Relaxed structures from a DFT study of interstitial Pt in GaN (P63mc)

They can include metastable forms and reference structures, such as a clean host or a free molecule. Learned potentials proposed many of the starting structures, and made any amorphous part.

A periodic cell (Ga150N150Pt, charge +2), relaxed in HSE06:
301
Lattice="15.9242 0 0 -7.9621 13.7908 0 0 0 15.534" pbc="T T T"
N 4.777 10.562 1.601
Pt 4.777 8.78 1.845
N 3.182 1.82 1.947
N 6.371 1.82 1.947
N 12.739 1.847 1.946
N 0.013 1.85 1.944
N 9.54 1.85 1.944
N 4.777 4.521 1.948
N -1.591 4.598 1.949
N 1.596 4.58 1.947
N 7.957 4.58 1.947
N 11.144 4.598 1.949
N 3.217 7.278 1.939
N 6.336 7.278 1.939
N -4.74 10.127 1.938
N -1.631 10.127 1.938
N 1.485 10.126 1.946
N 8.069 10.126 1.946
N -6.364 12.871 1.949
N -3.185 12.875 1.948
N -0.007 12.871 1.949
N 3.15 12.918 1.938
N 6.404 12.918 1.938
N -3.185 7.356 1.951
N 0.006 7.356 1.956
N 9.547 7.356 1.956
Ga 1.592 0.915 2.585
Ga 4.777 0.912 2.588
Ga 7.961 0.915 2.585
Ga 11.13 0.961 2.585
Ga 14.347 0.961 2.585
Ga 3.171 3.632 2.595
Ga 6.382 3.632 2.595
Ga -0.009 3.671 2.589
Ga 9.563 3.671 2.589
Ga 12.739 3.683 2.585
Ga -1.605 6.426 2.59
Ga 1.531 6.364 2.616
Ga 8.022 6.364 2.616
Ga 11.158 6.426 2.59
Ga -3.185 9.192 2.591
Ga -0.111 9.196 2.593
Ga 9.664 9.196 2.593
Ga -4.769 11.962 2.588
Ga -1.602 11.962 2.587
Ga 1.576 11.979 2.598
Ga 7.978 11.979 2.598
Ga 4.777 12.155 2.624
Ga 4.776 6.249 2.695
Ga 2.697 9.06 2.853
Ga 6.857 9.06 2.853
N 1.59 0.918 4.537
N 4.777 0.917 4.541
N 7.963 0.918 4.537
N 11.147 0.917 4.536
N 14.331 0.917 4.536
N -0.003 3.676 4.539
N 3.182 3.669 4.546
N 6.372 3.669 4.546
N 9.556 3.675 4.539
N 12.739 3.678 4.536
N -1.593 6.434 4.54
N 1.59 6.427 4.55
N 7.963 6.427 4.55
N 11.146 6.434 4.54
N -3.185 9.189 4.541
N -0.01 9.192 4.546
N 9.564 9.192 4.546
N -4.777 11.949 4.54
N -1.594 11.949 4.54
N 1.589 11.947 4.548
N 4.777 11.946 4.538
N 7.964 11.947 4.548
N 4.777 6.407 4.597
N 3.118 9.171 4.667
N 6.435 9.171 4.667
Ga 0 1.836 5.18
Ga 3.183 1.826 5.184
Ga 6.37 1.826 5.184
Ga 9.553 1.836 5.18
Ga 12.739 1.841 5.175
Ga 4.777 4.548 5.221
Ga -1.596 4.593 5.181
Ga 1.586 4.575 5.194
Ga 7.967 4.575 5.194
Ga 11.149 4.593 5.181
Ga -3.185 7.352 5.184
Ga -0.013 7.352 5.194
Ga 9.567 7.352 5.194
Ga -4.762 10.118 5.19
Ga -1.609 10.118 5.19
Ga 4.777 10.109 5.17
Ga -6.36 12.879 5.181
Ga -3.185 12.871 5.181
Ga -0.011 12.878 5.181
Ga 3.175 12.877 5.19
Ga 6.379 12.877 5.19
Ga 3.174 7.304 5.254
Ga 6.379 7.304 5.254
Ga 1.527 10.147 5.268
Ga 8.027 10.147 5.268
N 0.001 1.838 7.127
N 3.184 1.835 7.132
N 6.369 1.835 7.132
N 9.552 1.838 7.127
N 12.739 1.841 7.122
N -1.593 4.596 7.129
N 1.591 4.593 7.137
N 7.962 4.593 7.137
N 11.146 4.596 7.129
N -3.185 7.355 7.131
N -0.001 7.354 7.137
N 9.554 7.354 7.137
N -4.775 10.113 7.135
N -1.596 10.113 7.135
N 4.777 10.106 7.118
N -6.366 12.873 7.128
N -3.185 12.87 7.13
N -0.005 12.873 7.128
N 3.183 12.87 7.132
N 6.371 12.87 7.132
N 4.777 4.582 7.154
N 3.184 7.339 7.174
N 6.37 7.339 7.174
N 1.575 10.119 7.182
N 7.978 10.119 7.182
Ga 1.592 0.92 7.77
Ga 4.777 0.916 7.771
Ga 7.961 0.92 7.77
Ga 11.148 0.927 7.761
Ga 14.33 0.927 7.761
Ga -0.005 3.674 7.77
Ga 3.178 3.666 7.782
Ga 6.375 3.666 7.782
Ga 9.559 3.674 7.77
Ga 12.739 3.678 7.766
Ga -1.598 6.431 7.772
Ga 1.578 6.424 7.789
Ga 4.777 6.414 7.801
Ga 7.975 6.424 7.789
Ga 11.151 6.431 7.772
Ga -3.185 9.191 7.775
Ga -0.019 9.187 7.791
Ga 3.182 9.193 7.778
Ga 6.371 9.193 7.778
Ga 9.573 9.187 7.791
Ga -4.775 11.954 7.772
Ga -1.596 11.954 7.772
Ga 1.583 11.968 7.782
Ga 4.777 11.952 7.764
Ga 7.971 11.968 7.782
N 1.592 0.921 9.719
N 4.777 0.92 9.721
N 7.961 0.921 9.719
N 11.146 0.931 9.707
N 14.332 0.931 9.707
N -0.002 3.68 9.719
N 3.182 3.675 9.727
N 6.372 3.675 9.727
N 9.555 3.68 9.719
N 12.739 3.681 9.716
N -1.595 6.435 9.72
N 1.584 6.432 9.731
N 4.777 6.428 9.738
N 7.969 6.432 9.731
N 11.148 6.435 9.72
N -3.185 9.194 9.723
N -0.01 9.19 9.73
N 3.183 9.195 9.726
N 6.37 9.195 9.726
N 9.563 9.19 9.73
N -4.777 11.953 9.721
N -1.594 11.953 9.721
N 1.584 11.959 9.719
N 4.777 11.958 9.714
N 7.969 11.959 9.719
Ga 12.739 1.844 10.348
Ga 3.179 7.349 10.348
Ga 6.374 7.349 10.348
Ga 1.581 10.121 10.341
Ga 4.777 10.12 10.345
Ga 7.973 10.121 10.341
Ga 3.173 12.887 10.329
Ga 6.38 12.887 10.329
Ga 0.001 1.842 10.352
Ga 3.184 1.835 10.358
Ga 6.369 1.835 10.358
Ga 9.552 1.842 10.352
Ga -1.595 4.597 10.355
Ga 1.589 4.591 10.359
Ga 4.777 4.585 10.361
Ga 7.965 4.591 10.359
Ga 11.148 4.597 10.355
Ga -3.185 7.355 10.357
Ga -0.009 7.353 10.361
Ga 9.562 7.353 10.361
Ga -4.772 10.117 10.361
Ga -1.598 10.117 10.361
Ga -6.364 12.877 10.359
Ga -3.185 12.873 10.356
Ga -0.007 12.877 10.359
N 0.005 1.847 12.303
N 3.185 1.838 12.309
N 6.368 1.838 12.309
N 9.548 1.847 12.303
N 12.739 1.846 12.3
N -1.593 4.601 12.308
N 1.592 4.596 12.31
N 4.777 4.589 12.311
N 7.961 4.596 12.31
N 11.146 4.601 12.308
N 3.181 7.347 12.3
N 6.373 7.347 12.3
N -3.185 7.356 12.309
N -0.005 7.358 12.312
N 9.558 7.358 12.312
N -4.774 10.118 12.311
N -1.597 10.118 12.311
N 1.575 10.125 12.29
N 4.777 10.131 12.307
N 7.978 10.125 12.29
N -6.366 12.876 12.31
N -3.185 12.874 12.308
N -0.005 12.876 12.309
N 3.16 12.897 12.271
N 6.393 12.897 12.271
Ga 4.777 12.022 12.839
Ga 1.592 0.923 12.94
Ga 4.777 0.92 12.941
Ga 7.961 0.923 12.94
Ga 11.142 0.937 12.931
Ga 14.336 0.937 12.931
Ga -0.003 3.681 12.939
Ga 3.182 3.672 12.941
Ga 6.371 3.672 12.941
Ga 9.556 3.681 12.939
Ga 12.739 3.682 12.938
Ga -1.597 6.436 12.943
Ga 1.581 6.431 12.928
Ga 4.777 6.426 12.916
Ga 7.972 6.431 12.928
Ga 11.15 6.436 12.943
Ga -3.185 9.194 12.938
Ga -0.009 9.198 12.936
Ga 3.158 9.193 12.877
Ga 6.395 9.193 12.877
Ga 9.562 9.198 12.936
Ga -4.775 11.957 12.941
Ga -1.596 11.957 12.941
Ga 1.589 11.961 12.93
Ga 7.964 11.961 12.93
N 3.164 9.202 14.834
N 6.39 9.202 14.834
N 4.777 12.077 14.766
N 1.591 0.921 14.894
N 4.777 0.92 14.895
N 7.963 0.921 14.894
N 11.14 0.945 14.886
N 14.338 0.945 14.886
N 0 3.686 14.894
N 3.182 3.675 14.897
N 6.371 3.675 14.897
N 9.553 3.686 14.894
N 12.739 3.688 14.893
N -1.594 6.439 14.899
N 1.582 6.435 14.89
N 4.777 6.422 14.881
N 7.971 6.435 14.89
N 11.147 6.439 14.899
N -3.185 9.193 14.891
N -0.005 9.196 14.895
N 9.559 9.196 14.895
N -4.778 11.956 14.895
N -1.593 11.956 14.895
N 1.596 11.955 14.894
N 7.957 11.955 14.894
Ga 4.777 10.229 15.183
Ga 0.005 1.85 15.523
Ga 3.184 1.832 15.526
Ga 6.369 1.832 15.526
Ga 9.548 1.849 15.523
Ga 12.739 1.851 15.521
Ga -1.594 4.6 15.526
Ga 1.592 4.591 15.519
Ga 4.777 4.58 15.52
Ga 7.962 4.591 15.519
Ga 11.147 4.6 15.526
Ga 3.176 7.344 15.451
Ga 6.377 7.344 15.451
Ga -3.185 7.358 15.527
Ga -0.008 7.359 15.522
Ga 9.561 7.359 15.522
Ga -4.769 10.12 15.516
Ga -1.602 10.12 15.516
Ga 1.584 10.117 15.506
Ga 7.969 10.117 15.506
Ga -6.369 12.875 15.526
Ga -3.185 12.875 15.528
Ga -0.002 12.875 15.526
Ga 3.178 12.903 15.505
Ga 6.375 12.903 15.505

A periodic cell (Ga150N150Pt, charge +1, net moment 1 μB), relaxed in HSE06:
301
Lattice="15.9242 0 0 -7.9621 13.7908 0 0 0 15.534" pbc="T T T"
N 3.095 6.907 1.739
N 5.052 10.264 1.846
N -0.005 1.822 1.947
N 3.183 1.831 1.948
N 6.365 1.827 1.944
N 1.554 4.526 1.946
N 4.808 4.515 1.943
N -1.595 4.593 1.95
N 11.156 4.593 1.949
N 6.492 7.318 1.931
N 9.603 7.354 1.948
Pt 4.315 8.386 1.891
N -4.76 10.123 1.946
N -1.639 10.13 1.948
N 8.062 10.133 1.942
N 1.396 10.252 1.944
N -6.362 12.879 1.948
N -0.051 12.922 1.944
N 6.387 12.895 1.949
N 9.557 1.834 1.953
N 12.741 1.838 1.951
N 7.982 4.576 1.951
N -3.172 7.357 1.951
N -0.002 7.363 1.952
N -3.196 12.879 1.951
N 3.175 12.87 1.957
Ga 1.591 0.919 2.584
Ga 4.771 0.919 2.587
Ga 7.951 0.946 2.591
Ga 11.152 0.93 2.59
Ga 14.334 0.927 2.59
Ga -0.026 3.64 2.59
Ga 6.408 3.631 2.593
Ga 3.171 3.656 2.586
Ga 9.576 3.667 2.589
Ga 12.741 3.674 2.587
Ga 1.51 6.334 2.606
Ga -1.6 6.425 2.588
Ga 8.058 6.402 2.596
Ga 11.177 6.425 2.589
Ga -3.201 9.193 2.59
Ga -0.109 9.196 2.604
Ga 9.612 9.189 2.593
Ga -4.779 11.957 2.587
Ga -1.616 11.966 2.59
Ga 4.802 12.006 2.598
Ga 7.979 11.971 2.584
Ga 1.521 12.079 2.602
Ga 4.962 6.229 2.703
Ga 6.562 9.227 2.657
Ga 2.74 9.547 2.954
N 1.589 0.922 4.538
N 4.775 0.925 4.541
N 7.958 0.934 4.544
N 11.146 0.92 4.543
N 14.33 0.921 4.543
N -0.004 3.676 4.544
N 3.185 3.681 4.541
N 6.375 3.679 4.545
N 9.56 3.677 4.542
N 12.741 3.677 4.54
N -1.588 6.437 4.541
N 1.589 6.441 4.543
N 7.978 6.432 4.545
N 11.156 6.433 4.542
N -3.193 9.193 4.543
N 9.561 9.192 4.546
N -4.781 11.954 4.542
N -1.601 11.959 4.545
N 4.77 11.958 4.548
N 7.961 11.954 4.541
N 4.796 6.414 4.596
N -0.019 9.205 4.559
N 6.388 9.202 4.576
N 1.572 11.972 4.559
N 3.096 9.269 4.746
Ga -0.002 1.837 5.182
Ga 3.179 1.836 5.178
Ga 6.365 1.84 5.187
Ga 9.555 1.843 5.183
Ga 12.739 1.841 5.18
Ga -1.594 4.596 5.179
Ga 1.588 4.588 5.185
Ga 4.778 4.562 5.219
Ga 7.971 4.592 5.186
Ga 11.152 4.596 5.181
Ga 3.18 7.346 5.19
Ga -3.183 7.355 5.182
Ga -0.009 7.36 5.193
Ga 6.398 7.355 5.204
Ga 9.571 7.355 5.186
Ga -4.777 10.119 5.186
Ga -1.624 10.125 5.192
Ga 4.798 10.138 5.214
Ga 7.99 10.128 5.206
Ga -6.37 12.877 5.178
Ga -3.195 12.879 5.182
Ga -0.026 12.899 5.195
Ga 3.178 12.882 5.194
Ga 6.374 12.879 5.183
Ga 1.478 10.184 5.329
N -0.001 1.839 7.13
N 3.181 1.84 7.128
N 6.365 1.842 7.135
N 9.552 1.84 7.133
N 12.738 1.84 7.13
N -1.595 4.599 7.128
N 1.59 4.6 7.132
N 7.963 4.596 7.133
N 11.148 4.598 7.131
N -3.184 7.358 7.132
N -0.003 7.362 7.139
N 3.184 7.358 7.135
N 6.376 7.357 7.143
N 9.559 7.357 7.134
N -4.779 10.118 7.134
N -1.605 10.12 7.139
N 7.969 10.119 7.145
N -6.371 12.875 7.129
N -3.19 12.876 7.133
N -0.011 12.882 7.141
N 3.178 12.873 7.141
N 6.367 12.873 7.132
N 4.776 4.591 7.152
N 1.556 10.137 7.226
N 4.781 10.118 7.151
Ga 1.59 0.921 7.768
Ga 4.772 0.923 7.771
Ga 7.957 0.93 7.776
Ga 11.147 0.927 7.771
Ga 14.33 0.923 7.767
Ga -0.005 3.677 7.765
Ga 3.178 3.672 7.773
Ga 6.375 3.676 7.777
Ga 9.558 3.679 7.77
Ga 12.739 3.678 7.768
Ga -1.598 6.433 7.768
Ga 1.588 6.436 7.772
Ga 4.779 6.436 7.772
Ga 7.972 6.433 7.771
Ga 11.15 6.434 7.77
Ga -3.194 9.195 7.775
Ga -0.034 9.191 7.806
Ga 3.179 9.2 7.776
Ga 6.377 9.198 7.778
Ga 9.56 9.194 7.775
Ga -4.781 11.956 7.771
Ga -1.603 11.959 7.779
Ga 1.58 11.987 7.809
Ga 4.776 11.962 7.779
Ga 7.963 11.96 7.772
N 1.591 0.921 9.718
N 4.775 0.922 9.721
N 7.96 0.924 9.725
N 11.146 0.925 9.72
N 14.33 0.922 9.716
N -0.005 3.676 9.713
N 3.182 3.674 9.716
N 6.373 3.677 9.721
N 9.557 3.678 9.719
N 12.739 3.678 9.718
N -1.598 6.434 9.716
N 1.587 6.436 9.72
N 4.777 6.436 9.719
N 7.969 6.433 9.717
N 11.149 6.435 9.719
N -3.188 9.195 9.724
N -0.015 9.195 9.74
N 3.181 9.197 9.725
N 6.373 9.197 9.722
N 9.557 9.194 9.721
N -4.78 11.954 9.721
N -1.597 11.956 9.727
N 1.586 11.967 9.743
N 4.774 11.959 9.725
N 7.963 11.956 9.719
Ga 1.588 4.589 10.343
Ga 4.776 4.591 10.344
Ga 3.183 7.355 10.348
Ga 6.377 7.354 10.341
Ga 4.779 10.118 10.349
Ga -0.002 1.839 10.352
Ga 3.182 1.838 10.357
Ga 6.367 1.84 10.359
Ga 9.554 1.842 10.358
Ga 12.739 1.841 10.355
Ga -1.595 4.596 10.353
Ga 7.966 4.595 10.354
Ga 11.148 4.597 10.355
Ga -3.187 7.355 10.356
Ga -0.012 7.354 10.352
Ga 9.56 7.355 10.353
Ga -4.778 10.117 10.358
Ga -1.604 10.119 10.369
Ga 1.582 10.121 10.35
Ga 7.969 10.118 10.351
Ga -6.37 12.875 10.357
Ga -3.19 12.875 10.359
Ga -0.01 12.88 10.369
Ga 3.183 12.882 10.361
Ga 6.373 12.877 10.352
N -0.002 1.836 12.303
N 3.183 1.838 12.308
N 6.368 1.838 12.309
N 9.555 1.839 12.309
N 12.739 1.838 12.307
N -1.594 4.597 12.305
N 1.588 4.581 12.288
N 4.778 4.584 12.292
N 7.966 4.592 12.304
N 11.148 4.596 12.307
N 3.181 7.349 12.302
N -3.186 7.356 12.307
N -0.016 7.361 12.295
N 6.384 7.351 12.286
N 9.562 7.356 12.303
N -4.775 10.116 12.308
N -1.598 10.118 12.317
N 1.579 10.122 12.298
N 4.783 10.118 12.3
N 7.973 10.118 12.298
N -6.37 12.873 12.308
N -3.188 12.874 12.31
N -0.007 12.876 12.317
N 3.178 12.878 12.307
N 6.375 12.876 12.3
Ga 1.59 0.92 12.941
Ga 4.775 0.921 12.943
Ga 7.961 0.925 12.943
Ga 11.146 0.924 12.945
Ga 14.332 0.921 12.94
Ga -0.005 3.672 12.937
Ga 3.183 3.676 12.936
Ga 6.373 3.675 12.937
Ga 9.558 3.676 12.942
Ga 12.74 3.676 12.941
Ga -1.598 6.433 12.942
Ga 1.565 6.419 12.889
Ga 4.796 6.424 12.895
Ga 7.976 6.43 12.928
Ga 11.151 6.433 12.94
Ga -3.188 9.193 12.943
Ga -0.006 9.195 12.939
Ga 3.176 9.205 12.901
Ga 6.385 9.189 12.91
Ga 9.56 9.193 12.938
Ga -4.779 11.954 12.943
Ga -1.599 11.956 12.947
Ga 1.588 11.958 12.94
Ga 4.778 11.968 12.916
Ga 7.963 11.954 12.94
N 1.535 6.402 14.825
N 4.81 6.414 14.84
N 1.592 0.92 14.894
N 4.775 0.922 14.896
N 7.963 0.925 14.894
N 11.146 0.921 14.899
N 14.331 0.92 14.892
N -0.009 3.667 14.888
N 3.184 3.681 14.894
N 6.377 3.674 14.892
N 9.562 3.674 14.895
N 12.74 3.674 14.894
N -1.598 6.432 14.896
N 7.989 6.423 14.88
N 11.156 6.431 14.893
N -3.185 9.191 14.894
N -0.004 9.195 14.9
N 3.17 9.203 14.851
N 6.403 9.183 14.857
N 9.567 9.19 14.89
N -4.778 11.953 14.896
N -1.598 11.955 14.9
N 1.586 11.959 14.899
N 4.775 11.985 14.862
N 7.962 11.952 14.895
Ga 3.152 7.286 15.338
Ga 4.82 10.147 15.428
Ga -0.003 1.833 15.527
Ga 3.183 1.839 15.528
Ga 6.369 1.837 15.524
Ga 9.556 1.839 15.53
Ga 12.741 1.838 15.528
Ga -1.593 4.592 15.527
Ga 1.579 4.582 15.523
Ga 4.784 4.591 15.512
Ga 7.972 4.589 15.525
Ga 11.152 4.594 15.528
Ga 6.402 7.342 15.486
Ga -3.184 7.354 15.529
Ga -0.008 7.353 15.517
Ga 9.571 7.353 15.524
Ga -4.772 10.116 15.527
Ga -1.602 10.118 15.525
Ga 1.588 10.119 15.511
Ga 7.98 10.112 15.518
Ga -6.369 12.874 15.528
Ga -3.191 12.876 15.532
Ga -0.011 12.882 15.523
Ga 3.182 12.875 15.525
Ga 6.373 12.877 15.527

A periodic cell (Ga150N150Pt), relaxed in HSE06:
301
Lattice="15.9242 0 0 -7.9621 13.7908 0 0 0 15.534" pbc="T T T"
Ga 6.374 1.842 -0.001
Ga 0.044 1.887 0.004
Ga 3.209 1.853 0
Ga 9.54 1.862 0.003
Ga 1.585 4.575 0.003
Ga 4.786 4.591 0
Ga 7.975 4.573 0.003
Ga 3.116 7.237 0.014
Ga -0.025 7.341 0.001
Ga -4.714 10.127 0.004
Ga -1.616 10.119 0.003
Ga 1.455 10.113 0.014
Ga 8.152 10.095 0.046
Ga -3.161 12.886 0
Ga -0.001 12.882 0
Ga 6.448 13.046 0.046
Ga 4.259 9.814 0.371
N 12.738 1.837 1.949
N 9.552 7.356 1.949
N 0.009 1.843 1.96
N 3.193 1.843 1.954
N 6.372 1.84 1.953
N 9.55 1.841 1.958
N -1.595 4.593 1.953
N 1.589 4.585 1.957
N 4.777 4.597 1.955
N 7.961 4.592 1.958
N 11.143 4.595 1.95
N -0.011 7.349 1.958
N 3.16 7.335 1.974
N 6.359 7.349 1.955
N -3.19 7.355 1.953
N -4.769 10.12 1.96
N -1.605 10.117 1.957
N 1.562 10.102 1.974
N 7.982 10.11 1.981
N -6.355 12.88 1.952
N -3.178 12.878 1.954
N 0 12.871 1.955
N 3.174 12.866 1.955
N 6.376 12.891 1.981
N 4.662 10.047 2.171
Ga 1.601 0.926 2.592
Ga 4.782 0.923 2.592
Ga 7.961 0.921 2.591
Ga 11.144 0.923 2.587
Ga 14.334 0.942 2.608
Ga -0.005 3.676 2.597
Ga 3.186 3.676 2.594
Ga 6.37 3.677 2.591
Ga 9.554 3.678 2.593
Ga 12.734 3.676 2.585
Ga -1.606 6.428 2.592
Ga 1.565 6.409 2.606
Ga 4.771 6.43 2.601
Ga 7.964 6.432 2.587
Ga 11.142 6.432 2.585
Ga -3.189 9.191 2.597
Ga -0.037 9.184 2.606
Ga 6.379 9.181 2.596
Ga 9.575 9.185 2.608
Ga -4.768 11.957 2.592
Ga -1.593 11.955 2.594
Ga 1.584 11.951 2.601
Ga 4.77 11.968 2.596
Ga 7.975 11.96 2.587
Ga 3.061 9.123 2.746
N 1.595 0.923 4.543
N 4.779 0.921 4.543
N 7.96 0.919 4.542
N 11.144 0.918 4.54
N -0.005 3.677 4.547
N 3.182 3.678 4.545
N 6.368 3.677 4.542
N 9.553 3.677 4.543
N 12.735 3.677 4.538
N -1.6 6.432 4.545
N 7.959 6.435 4.54
N 11.144 6.433 4.538
N -3.188 9.19 4.547
N 6.369 9.191 4.547
N -4.774 11.953 4.543
N -1.594 11.95 4.545
N 4.774 11.953 4.547
N 7.965 11.954 4.54
N 14.331 0.926 4.552
N 1.578 6.426 4.554
N 4.769 6.435 4.552
N -0.016 9.187 4.554
N 3.141 9.169 4.644
N 9.56 9.19 4.552
N 1.587 11.945 4.552
Ga 0.002 1.84 5.181
Ga 3.187 1.839 5.18
Ga 6.37 1.839 5.18
Ga 9.552 1.839 5.176
Ga 12.734 1.841 5.178
Ga -1.599 4.594 5.181
Ga 1.587 4.587 5.187
Ga 4.777 4.592 5.181
Ga 7.961 4.595 5.176
Ga 11.145 4.596 5.178
Ga -0.012 7.349 5.191
Ga 3.17 7.321 5.221
Ga 9.554 7.35 5.178
Ga -3.191 7.352 5.181
Ga 6.367 7.352 5.181
Ga -4.776 10.115 5.181
Ga -1.604 10.114 5.187
Ga 1.555 10.118 5.221
Ga 4.77 10.109 5.178
Ga 7.964 10.114 5.174
Ga -6.366 12.874 5.174
Ga -3.184 12.874 5.18
Ga -0.005 12.874 5.181
Ga 3.18 12.872 5.181
Ga 6.371 12.873 5.174
N 0.003 1.84 7.128
N 3.188 1.84 7.13
N 6.37 1.839 7.131
N 9.552 1.84 7.126
N 12.737 1.842 7.125
N -1.595 4.596 7.132
N 1.59 4.594 7.137
N 4.777 4.593 7.13
N 7.961 4.595 7.126
N 11.146 4.597 7.129
N -3.188 7.354 7.132
N -0.005 7.352 7.141
N 6.367 7.351 7.13
N 9.555 7.352 7.125
N -4.775 10.115 7.128
N -1.597 10.113 7.137
N 4.772 10.111 7.129
N 7.964 10.112 7.122
N -6.363 12.875 7.122
N -3.183 12.874 7.13
N -0.004 12.874 7.13
N 3.179 12.872 7.13
N 6.369 12.874 7.122
N 3.177 7.34 7.155
N 1.576 10.115 7.155
Ga 7.968 11.956 7.747
Ga 1.595 0.921 7.763
Ga 4.779 0.921 7.767
Ga 7.961 0.921 7.767
Ga 11.145 0.924 7.759
Ga 14.331 0.924 7.756
Ga -0.003 3.676 7.769
Ga 3.185 3.676 7.769
Ga 6.37 3.677 7.767
Ga 9.554 3.677 7.764
Ga 12.736 3.677 7.768
Ga -1.599 6.432 7.772
Ga 1.583 6.428 7.783
Ga 4.776 6.428 7.77
Ga 7.965 6.433 7.759
Ga 11.145 6.434 7.768
Ga -3.188 9.192 7.769
Ga -0.012 9.19 7.783
Ga 3.176 9.189 7.762
Ga 6.37 9.193 7.757
Ga 9.558 9.191 7.756
Ga -4.775 11.954 7.763
Ga -1.594 11.954 7.769
Ga 1.585 11.956 7.77
Ga 4.776 11.953 7.757
N 1.597 0.926 9.711
N 4.78 0.922 9.718
N 7.963 0.92 9.718
N 11.146 0.929 9.705
N 14.334 0.933 9.701
N -0.001 3.68 9.718
N 3.186 3.679 9.719
N 6.37 3.679 9.718
N 9.555 3.678 9.714
N 12.738 3.678 9.719
N -1.596 6.434 9.722
N 1.586 6.433 9.73
N 4.77 6.43 9.714
N 7.97 6.431 9.705
N 11.146 6.435 9.719
N -3.183 9.192 9.718
N -0.006 9.19 9.73
N 3.173 9.187 9.708
N 6.376 9.191 9.705
N 9.567 9.19 9.701
N 1.583 11.949 9.714
N -4.769 11.954 9.711
N -1.591 11.953 9.719
N 4.778 11.959 9.705
N 7.976 11.961 9.689
Ga 0.003 1.841 10.35
Ga 6.371 7.341 10.324
Ga -4.774 10.116 10.35
Ga 4.771 10.11 10.323
Ga 7.979 10.123 10.318
Ga -6.359 12.878 10.341
Ga 3.173 12.88 10.324
Ga 6.386 12.882 10.318
Ga 3.188 1.841 10.354
Ga 6.372 1.841 10.354
Ga 9.555 1.841 10.353
Ga 12.74 1.838 10.353
Ga -1.595 4.595 10.356
Ga 1.592 4.593 10.356
Ga 4.778 4.595 10.357
Ga 7.964 4.597 10.353
Ga 11.146 4.597 10.354
Ga -3.188 7.355 10.356
Ga -0.006 7.352 10.361
Ga 3.183 7.354 10.355
Ga 9.554 7.357 10.353
Ga -1.596 10.116 10.356
Ga 1.59 10.113 10.355
Ga -3.182 12.874 10.354
Ga -0.001 12.873 10.357
N 0.013 1.847 12.299
N 3.195 1.845 12.305
N 6.374 1.842 12.306
N 9.552 1.844 12.301
N 12.741 1.837 12.307
N -1.593 4.596 12.308
N 1.595 4.594 12.305
N 4.778 4.595 12.31
N 7.966 4.593 12.301
N 11.147 4.597 12.306
N 6.369 7.312 12.26
N -3.186 7.356 12.308
N -0.006 7.352 12.313
N 3.179 7.351 12.312
N 9.553 7.358 12.306
N -4.764 10.12 12.299
N -1.594 10.118 12.305
N 1.586 10.111 12.312
N 4.762 10.105 12.26
N 8.005 10.132 12.251
N -6.341 12.888 12.288
N -3.174 12.878 12.305
N -0.001 12.874 12.31
N 3.147 12.892 12.26
N 6.407 12.899 12.251
Ga 6.428 9.154 12.848
Ga 4.772 12.023 12.848
Ga 1.603 0.929 12.937
Ga 4.784 0.924 12.94
Ga 7.966 0.923 12.941
Ga 11.143 0.924 12.945
Ga 14.344 0.927 12.939
Ga 0.002 3.679 12.94
Ga 3.188 3.679 12.943
Ga 6.375 3.68 12.941
Ga 9.555 3.678 12.941
Ga 12.738 3.676 12.942
Ga -1.6 6.432 12.946
Ga 1.584 6.429 12.938
Ga 4.777 6.436 12.937
Ga 7.964 6.431 12.945
Ga 11.145 6.436 12.942
Ga -3.183 9.195 12.94
Ga -0.01 9.191 12.938
Ga 3.187 9.196 12.932
Ga 9.567 9.201 12.939
Ga -4.764 11.957 12.938
Ga -1.59 11.955 12.943
Ga 1.592 11.952 12.937
Ga 7.989 11.968 12.911
N 6.804 8.944 14.743
N 4.777 12.454 14.743
Pt 5.911 10.769 14.826
N 4.79 0.927 14.895
N 7.961 0.924 14.897
N 1.624 0.953 14.894
N 11.111 0.981 14.896
N 14.388 1.037 14.89
N 0.004 3.7 14.891
N 3.192 3.686 14.899
N 6.372 3.675 14.897
N 9.557 3.68 14.893
N 12.736 3.688 14.894
N -1.606 6.428 14.898
N 1.543 6.388 14.892
N 4.766 6.436 14.902
N 7.997 6.375 14.896
N 11.154 6.429 14.894
N 2.94 9.053 14.892
N -3.164 9.186 14.891
N -0.067 9.175 14.892
N 9.684 9.185 14.89
N 1.586 11.943 14.902
N -4.733 11.963 14.894
N -1.582 11.954 14.899
N 8.069 12.014 14.868
Ga 12.737 1.851 15.52
Ga -1.597 4.595 15.531
Ga 11.146 4.597 15.528
Ga 6.411 7.295 15.531
Ga 9.563 7.347 15.52
Ga -3.19 7.353 15.531
Ga -6.301 12.911 15.53
Ga 3.153 12.937 15.531
